Relaxed structures from a DFT study of these cases:
- tetrakis(dimethylamido)molybdenum adsorbed on amorphous Ta2O5 with 4.7 OH per nm²
- the reaction Mo(NMe2)4 → Mo(NMe2)3* + NMe2* (with one of the surface's OH2 pulled off it and onto the Mo in the product's settled form; Mo(NMe2)4 = tetrakis(dimethylamido)molybdenum) on amorphous Ta2O5 with 4.7 OH per nm²
- the reaction O-H* + Mo(NMe2)4 → O-Mo(NMe2)3* + HNMe2 (with further changes of bonds; Mo(NMe2)4 = tetrakis(dimethylamido)molybdenum) on amorphous Ta2O5 with 4.7 OH per nm²

They can include metastable forms and reference structures, such as a clean host or a free molecule. Learned potentials proposed many of the starting structures, and made any amorphous part.

A slab (C8H36MoN4O66Ta24), relaxed in r2SCAN+rVV10 with the first 49 atoms held:
139
Lattice="11.1278 0 0 -0.443 11.4116 0 0 0 35" pbc="T T F"
H 3.724 9.519 6
H 2.882 7.387 6.176
O 2.842 9.295 6.318
O 2.924 6.495 6.567
H 0.595 9.244 6.573
H 1.854 0.684 7.546
O 0.745 9.534 7.479
H 6.773 5.905 7.679
O 9.882 7.999 7.74
O 7.698 6.181 7.752
O 4.599 10.292 7.785
O 2.536 0.328 8.125
O 4.84 5.154 8.054
Ta 2.679 9.712 8.248
Ta 3.183 6.081 8.387
O 7.596 0.341 8.471
O 9.711 10.951 8.577
H 5.228 4.592 8.747
O 1.61 5.16 8.701
O 10.525 2.332 8.774
O 10.202 5.142 8.752
Ta 9.133 6.652 8.841
O 3.209 7.957 8.753
Ta 5.841 0.005 9.033
O 1.934 2.64 8.963
Ta 10.502 9.309 9.037
O 4.866 1.625 9.154
Ta 9.224 1.087 9.33
Ta 0.372 3.85 9.551
O 7.918 2.576 9.663
O 1.227 9.526 9.707
Ta 3.028 1.444 9.814
O 8.508 8.423 9.819
O 3.427 10.754 9.916
O -0.254 7.551 10.128
O 3.652 5.792 10.381
O 8.093 5.994 10.474
O 5.946 4.169 10.618
O 5.814 10.594 10.649
Ta 7.89 4.029 10.814
O 9.86 3.814 10.904
O 9.649 0.663 11.041
O 5.704 8.032 10.97
O 10.435 9.963 11.014
O 1.763 1.004 11.234
O 3.557 2.826 11.165
O 1.224 3.877 11.188
Ta 7.494 7.897 11.373
O 2.809 8.551 11.393
Ta 0.812 8.444 11.54
Ta 4.327 4.616 11.55
Ta 4.373 9.522 11.59
Ta -0.212 11.406 12.223
O 1.268 6.756 12.414
O 7.698 9.398 12.485
O 3.782 11.187 12.529
O -0.04 2.026 12.554
O 8.006 3.492 12.585
Ta 1.96 2.697 12.697
O 10.25 8.084 12.746
O 1.01 9.985 12.712
O 5.357 5.587 12.853
Ta 10.029 3.577 12.969
O 2.935 4.591 12.974
O 9.949 5.415 12.969
O 7.712 6.819 13.001
O 4.828 8.984 13.353
O 3.561 2.28 13.719
O 9.692 11.102 13.693
O 1.614 0.861 13.77
O 0.787 3.906 13.837
Ta 1.675 5.801 13.987
Ta 3.459 0.361 14.088
Ta 9.624 6.996 14.077
Ta 8.193 10.155 14.176
Ta 6.485 5.955 14.299
O 6.71 11.334 14.273
O 2.901 7.22 14.42
O 9.394 3.164 14.76
O 0.098 6.537 14.922
O 8.665 8.48 14.975
O 2.92 10.059 15.023
O 6.271 4.235 15.121
Ta 4.029 8.521 15.083
O 8.303 5.68 15.177
O 5.642 7.232 15.265
O 4.787 0.779 15.51
Ta 7.971 3.737 15.834
O 2.358 5.157 15.834
H 2.589 4.222 15.884
Ta 6.491 0.308 16.083
H 1.237 8.575 16.126
O 5.403 9.708 16.204
O 7.996 10.736 16.19
O 7.32 2.021 16.282
H 4.728 3.651 16.629
H 10.659 8.548 16.576
H 6.03 9.144 16.67
H 0.084 4.574 16.799
O 3.466 7.873 16.944
H 8.365 10.243 16.926
H 0.807 2.974 17.023
C 0.556 8.47 16.961
H 6.062 6.029 17.382
C 0.432 3.865 17.55
O 8.391 4.256 17.608
H 0.701 9.336 17.629
C 4.436 3.793 17.678
N 0.741 7.218 17.666
H 3.742 8.452 17.663
H 3.53 3.208 17.849
H 8.808 5.1 17.816
Mo 2.393 6.079 17.863
O 6.429 0.116 18.018
N 4.217 5.184 18.016
H 9.797 7.068 18.004
H 10.712 3.54 18.162
H 5.241 3.357 18.291
C 5.448 5.88 18.283
N 1.461 4.465 18.386
H 6.863 0.764 18.578
C 10.749 7.018 18.565
H 5.242 6.868 18.702
H 6.069 5.323 19
H 10.824 6.061 19.08
H 1.879 8.769 19.191
H 10.692 7.807 19.332
H 1.685 2.608 19.359
C 1.658 3.681 19.59
N 2.738 6.908 19.662
C 2.457 8.293 19.979
H 2.589 3.953 20.078
H 3.387 8.872 20.123
H 0.833 3.839 20.299
H 3.93 5.376 20.449
C 3.442 6.295 20.767
H 1.895 8.384 20.92
H 4.214 6.97 21.165
H 2.762 6.064 21.601
